Relaxed crystal structures

BaWCu2 (R-3m), relaxed in r2SCAN:
{"group": "R-3m", "cell": {"a": 4.218, "c": 37.733}, "sites": [["Ba", "6c", 0, 0, 0.223], ["W", "6c", 0, 0, 0.319], ["Cu", "6c", 0, 0, 0.0363], ["Cu", "6c", 0, 0, 0.3859]]}

BaCu3 (P-3), no spin, relaxed in r2SCAN:
{"group": "P-3", "cell": {"a": 4.323, "c": 11.665}, "sites": [["Ba", "2d", "1/3", "2/3", 0.3241], ["Cu", "6g", 0.3347, 0.0058, 0.0903]]}

BaCu3 (R-3m), no spin, relaxed in r2SCAN:
{"group": "R-3m", "cell": {"a": 4.158, "c": 36.398}, "sites": [["Ba", "6c", 0, 0, 0.2267], ["Cu", "6c", 0, 0, 0.3156], ["Cu", "6c", 0, 0, 0.0351], ["Cu", "6c", 0, 0, 0.3808]]}

BaWCu2 (P-3m1), relaxed in r2SCAN:
{"group": "P-3m1", "cell": {"a": 4.382, "c": 115.719}, "sites": [["W", "2d", "1/3", "2/3", 0.004], ["W", "2c", 0, 0, 0.0121], ["W", "2d", "2/3", "1/3", 0.0201], ["W", "2d", "1/3", "2/3", 0.0283], ["W", "2c", 0, 0, 0.0362], ["W", "2d", "2/3", "1/3", 0.0445], ["W", "2d", "1/3", "2/3", 0.0525], ["W", "2c", 0, 0, 0.0605], ["W", "2d", "2/3", "1/3", 0.0685], ["W", "2d", "1/3", "2/3", 0.0755], ["Cu", "2c", 0, 0, 0.0844], ["Cu", "2d", "2/3", "1/3", 0.0909], ["Cu", "2d", "1/3", "2/3", 0.0966], ["Ba", "2c", 0, 0, 0.1141], ["Cu", "2d", "1/3", "2/3", 0.1351], ["Cu", "2d", "2/3", "1/3", 0.1378], ["Cu", "2c", 0, 0, 0.1402], ["Ba", "2d", "1/3", "2/3", 0.161], ["Cu", "2d", "2/3", "1/3", 0.1816], ["Cu", "2c", 0, 0, 0.1843], ["Cu", "2d", "1/3", "2/3", 0.1869], ["Ba", "2d", "2/3", "1/3", 0.2076], ["Cu", "2c", 0, 0, 0.2283], ["Cu", "2d", "1/3", "2/3", 0.2309], ["Cu", "2d", "2/3", "1/3", 0.2335], ["Ba", "2c", 0, 0, 0.2542], ["Cu", "2d", "1/3", "2/3", 0.2744], ["Cu", "2d", "2/3", "1/3", 0.2778], ["Cu", "2c", 0, 0, 0.2806], ["Ba", "2d", "1/3", "2/3", 0.2998], ["Ba", "2c", 0, 0, 0.3365], ["Cu", "2d", "1/3", "2/3", 0.3545], ["Cu", "2d", "2/3", "1/3", 0.3545], ["Ba", "2c", 0, 0, 0.3726], ["Ba", "2d", "1/3", "2/3", 0.4091], ["Cu", "2c", 0, 0, 0.4273], ["Cu", "2d", "2/3", "1/3", 0.4273], ["Ba", "2d", "1/3", "2/3", 0.4454], ["Ba", "2c", 0, 0, 0.4819], ["Cu", "2d", "1/3", "2/3", 0.5]]}

BaWCu2 (P-3), relaxed in r2SCAN:
{"group": "P-3", "cell": {"a": 4.434, "c": 114.848}, "sites": [["W", "2d", "1/3", "2/3", 0.004], ["W", "2c", 0, 0, 0.0121], ["W", "2d", "2/3", "1/3", 0.0201], ["W", "2d", "1/3", "2/3", 0.0282], ["W", "2c", 0, 0, 0.0362], ["W", "2d", "2/3", "1/3", 0.0443], ["W", "2d", "1/3", "2/3", 0.0525], ["W", "2c", 0, 0, 0.06], ["W", "2d", "2/3", "1/3", 0.0682], ["W", "2d", "1/3", "2/3", 0.0757], ["Cu", "2c", 0, 0, 0.0836], ["Cu", "2d", "2/3", "1/3", 0.0893], ["Ba", "2d", "1/3", "2/3", 0.1075], ["Cu", "2c", 0, 0, 0.1271], ["Cu", "2d", "2/3", "1/3", 0.1269], ["Ba", "2d", "1/3", "2/3", 0.1445], ["Ba", "2c", 0, 0, 0.1815], ["Cu", "2d", "1/3", "2/3", 0.1995], ["Cu", "2d", "2/3", "1/3", 0.1995], ["Ba", "2c", 0, 0, 0.2176], ["Ba", "2d", "1/3", "2/3", 0.2542], ["Cu", "2c", 0, 0, 0.2722], ["Cu", "2d", "2/3", "1/3", 0.2723], ["Ba", "2d", "1/3", "2/3", 0.2903], ["Ba", "2c", 0, 0, 0.3271], ["Cu", "2d", "1/3", "2/3", 0.3451], ["Cu", "2d", "2/3", "1/3", 0.3451], ["Ba", "2c", 0, 0, 0.3631], ["Ba", "2d", "1/3", "2/3", 0.4], ["Cu", "2c", 0, 0, 0.4175], ["Cu", "2d", "2/3", "1/3", 0.4176], ["Ba", "2d", "1/3", "2/3", 0.4376], ["Cu", "2c", 0, 0, 0.4563], ["Cu", "2d", "2/3", "1/3", 0.4563], ["Cu", "6g", 0.3333, -0.0038, 0.4733], ["Cu", "6g", 0.6667, 0.0003, 0.4911]]}

BaWCu2 (Pmma), relaxed in r2SCAN:
{"group": "Pmma", "cell": {"a": 4.438, "b": 4.474, "c": 92.204}, "sites": [["W", "2e", 0.25, 0, 0.0087], ["W", "2f", 0.75, 0.5, 0.0087], ["W", "2e", 0.75, 0, 0.0259], ["W", "2f", 0.25, 0.5, 0.0259], ["W", "2e", 0.25, 0, 0.0432], ["W", "2f", 0.75, 0.5, 0.0431], ["W", "2e", 0.75, 0, 0.0604], ["W", "2f", 0.25, 0.5, 0.0604], ["W", "2e", 0.25, 0, 0.0767], ["W", "2f", 0.75, 0.5, 0.0774], ["Cu", "2e", 0.75, 0, 0.092], ["Cu", "2f", 0.25, 0.5, 0.092], ["Cu", "2f", 0.75, 0.5, 0.1049], ["Ba", "2e", 0.25, 0, 0.1186], ["Ba", "2f", 0.75, 0.5, 0.1555], ["Cu", "2e", 0.25, 0, 0.1689], ["Cu", "2e", 0.75, 0, 0.1816], ["Ba", "2f", 0.25, 0.5, 0.1955], ["Cu", "2e", 0.75, 0, 0.209], ["Cu", "2e", 0.25, 0, 0.2224], ["Ba", "2f", 0.75, 0.5, 0.2359], ["Cu", "2e", 0.25, 0, 0.2496], ["Cu", "2e", 0.75, 0, 0.263], ["Ba", "2f", 0.25, 0.5, 0.2766], ["Cu", "2e", 0.75, 0, 0.2903], ["Cu", "2e", 0.25, 0, 0.3036], ["Ba", "2f", 0.75, 0.5, 0.3172], ["Cu", "2e", 0.25, 0, 0.3309], ["Cu", "2e", 0.75, 0, 0.3442], ["Ba", "2f", 0.25, 0.5, 0.3578], ["Cu", "2e", 0.75, 0, 0.3715], ["Cu", "2e", 0.25, 0, 0.3848], ["Ba", "2f", 0.75, 0.5, 0.3984], ["Cu", "2e", 0.25, 0, 0.4121], ["Cu", "2e", 0.75, 0, 0.4254], ["Ba", "2f", 0.25, 0.5, 0.4391], ["Cu", "2e", 0.75, 0, 0.4527], ["Cu", "2e", 0.25, 0, 0.4661], ["Ba", "2f", 0.75, 0.5, 0.4797], ["Cu", "2e", 0.25, 0, 0.4933]]}

BaWCu2 (Pmma), relaxed in r2SCAN:
{"group": "Pmma", "cell": {"a": 4.426, "b": 4.483, "c": 90.662}, "sites": [["W", "2e", 0.25, 0, 0.0089], ["W", "2f", 0.75, 0.5, 0.0088], ["W", "2e", 0.75, 0, 0.0263], ["W", "2f", 0.25, 0.5, 0.0264], ["W", "2e", 0.25, 0, 0.0439], ["W", "2f", 0.75, 0.5, 0.0438], ["W", "2e", 0.75, 0, 0.0613], ["W", "2f", 0.25, 0.5, 0.0618], ["W", "2e", 0.25, 0, 0.078], ["W", "2f", 0.75, 0.5, 0.0781], ["Cu", "2e", 0.75, 0, 0.093], ["Ba", "2f", 0.25, 0.5, 0.1087], ["Cu", "2e", 0.75, 0, 0.1209], ["Cu", "2e", 0.25, 0, 0.1355], ["Ba", "2f", 0.75, 0.5, 0.149], ["Cu", "2e", 0.25, 0, 0.1631], ["Cu", "2e", 0.75, 0, 0.1766], ["Ba", "2f", 0.25, 0.5, 0.1904], ["Cu", "2e", 0.75, 0, 0.2043], ["Cu", "2e", 0.25, 0, 0.2179], ["Ba", "2f", 0.75, 0.5, 0.2317], ["Cu", "2e", 0.25, 0, 0.2456], ["Cu", "2e", 0.75, 0, 0.2591], ["Ba", "2f", 0.25, 0.5, 0.273], ["Cu", "2e", 0.75, 0, 0.2868], ["Cu", "2e", 0.25, 0, 0.3004], ["Ba", "2f", 0.75, 0.5, 0.3143], ["Cu", "2e", 0.25, 0, 0.3281], ["Cu", "2e", 0.75, 0, 0.3417], ["Ba", "2f", 0.25, 0.5, 0.3555], ["Cu", "2e", 0.75, 0, 0.3694], ["Cu", "2e", 0.25, 0, 0.383], ["Ba", "2f", 0.75, 0.5, 0.3968], ["Cu", "2e", 0.25, 0, 0.4107], ["Cu", "2e", 0.75, 0, 0.4242], ["Ba", "2f", 0.25, 0.5, 0.4381], ["Cu", "2e", 0.75, 0, 0.4519], ["Cu", "2e", 0.25, 0, 0.4655], ["Ba", "2f", 0.75, 0.5, 0.4794], ["Cu", "2e", 0.25, 0, 0.4932]]}

BaWCu2 (R-3m), relaxed in r2SCAN:
{"group": "R-3m", "cell": {"a": 4.3, "c": 17.55}, "sites": [["Ba", "3b", 0, 0, 0.5], ["W", "3a", 0, 0, 0], ["Cu", "6c", 0, 0, 0.3185]]}

BaWCu2 (P-3m1), relaxed in r2SCAN:
{"group": "P-3m1", "cell": {"a": 4.38, "c": 114.485}, "sites": [["W", "2d", "1/3", "2/3", 0.0041], ["W", "2c", 0, 0, 0.0122], ["W", "2d", "2/3", "1/3", 0.0203], ["W", "2d", "1/3", "2/3", 0.0286], ["W", "2c", 0, 0, 0.0367], ["W", "2d", "2/3", "1/3", 0.0449], ["W", "2d", "1/3", "2/3", 0.0532], ["W", "2c", 0, 0, 0.061], ["W", "2d", "2/3", "1/3", 0.0692], ["W", "2d", "1/3", "2/3", 0.0768], ["Cu", "2c", 0, 0, 0.0849], ["Cu", "2d", "2/3", "1/3", 0.0905], ["Ba", "2d", "1/3", "2/3", 0.1089], ["Cu", "2d", "2/3", "1/3", 0.13], ["Cu", "2c", 0, 0, 0.1333], ["Cu", "2d", "1/3", "2/3", 0.1356], ["Ba", "2d", "2/3", "1/3", 0.1557], ["Ba", "2c", 0, 0, 0.1915], ["Cu", "2d", "1/3", "2/3", 0.2112], ["Cu", "2d", "2/3", "1/3", 0.2137], ["Cu", "2c", 0, 0, 0.2171], ["Ba", "2d", "1/3", "2/3", 0.2379], ["Cu", "2c", 0, 0, 0.2572], ["Cu", "2d", "2/3", "1/3", 0.2573], ["Ba", "2d", "1/3", "2/3", 0.2766], ["Cu", "2d", "2/3", "1/3", 0.2976], ["Cu", "2c", 0, 0, 0.3007], ["Cu", "2d", "1/3", "2/3", 0.3031], ["Ba", "2d", "2/3", "1/3", 0.3232], ["Ba", "2c", 0, 0, 0.3588], ["Cu", "2d", "1/3", "2/3", 0.377], ["Cu", "2d", "2/3", "1/3", 0.3769], ["Ba", "2c", 0, 0, 0.3965], ["Cu", "2d", "1/3", "2/3", 0.4179], ["Cu", "2d", "2/3", "1/3", 0.4204], ["Cu", "2c", 0, 0, 0.4229], ["Ba", "2d", "1/3", "2/3", 0.4443], ["Cu", "2c", 0, 0, 0.4638], ["Cu", "2d", "2/3", "1/3", 0.4638], ["Ba", "2d", "1/3", "2/3", 0.482]]}

BaWCu2 (Pmmn), relaxed in r2SCAN:
{"group": "Pmmn", "origin": 2, "cell": {"a": 4.426, "b": 4.441, "c": 56.943}, "sites": [["Ba", "2a", 0.25, 0.25, 0.0286], ["Ba", "2a", 0.25, 0.25, 0.3514], ["Ba", "2a", 0.25, 0.25, 0.7097], ["Ba", "2a", 0.25, 0.25, 0.841], ["Ba", "2b", 0.25, 0.75, 0.0933], ["Ba", "2b", 0.25, 0.75, 0.2248], ["W", "2a", 0.25, 0.25, 0.4715], ["W", "2a", 0.25, 0.25, 0.5274], ["W", "2a", 0.25, 0.25, 0.5819], ["W", "2b", 0.25, 0.75, 0.4443], ["W", "2b", 0.25, 0.75, 0.5], ["W", "2b", 0.25, 0.75, 0.5557], ["Cu", "2a", 0.25, 0.25, 0.137], ["Cu", "2a", 0.25, 0.25, 0.1811], ["Cu", "2a", 0.25, 0.25, 0.2678], ["Cu", "2a", 0.25, 0.25, 0.417], ["Cu", "2a", 0.25, 0.25, 0.6271], ["Cu", "2a", 0.25, 0.25, 0.9502], ["Cu", "2b", 0.25, 0.75, 0.3942], ["Cu", "2b", 0.25, 0.75, 0.6058], ["Cu", "2b", 0.25, 0.75, 0.7526], ["Cu", "2b", 0.25, 0.75, 0.797], ["Cu", "2b", 0.25, 0.75, 0.8848], ["Cu", "2b", 0.25, 0.75, 0.9292]]}
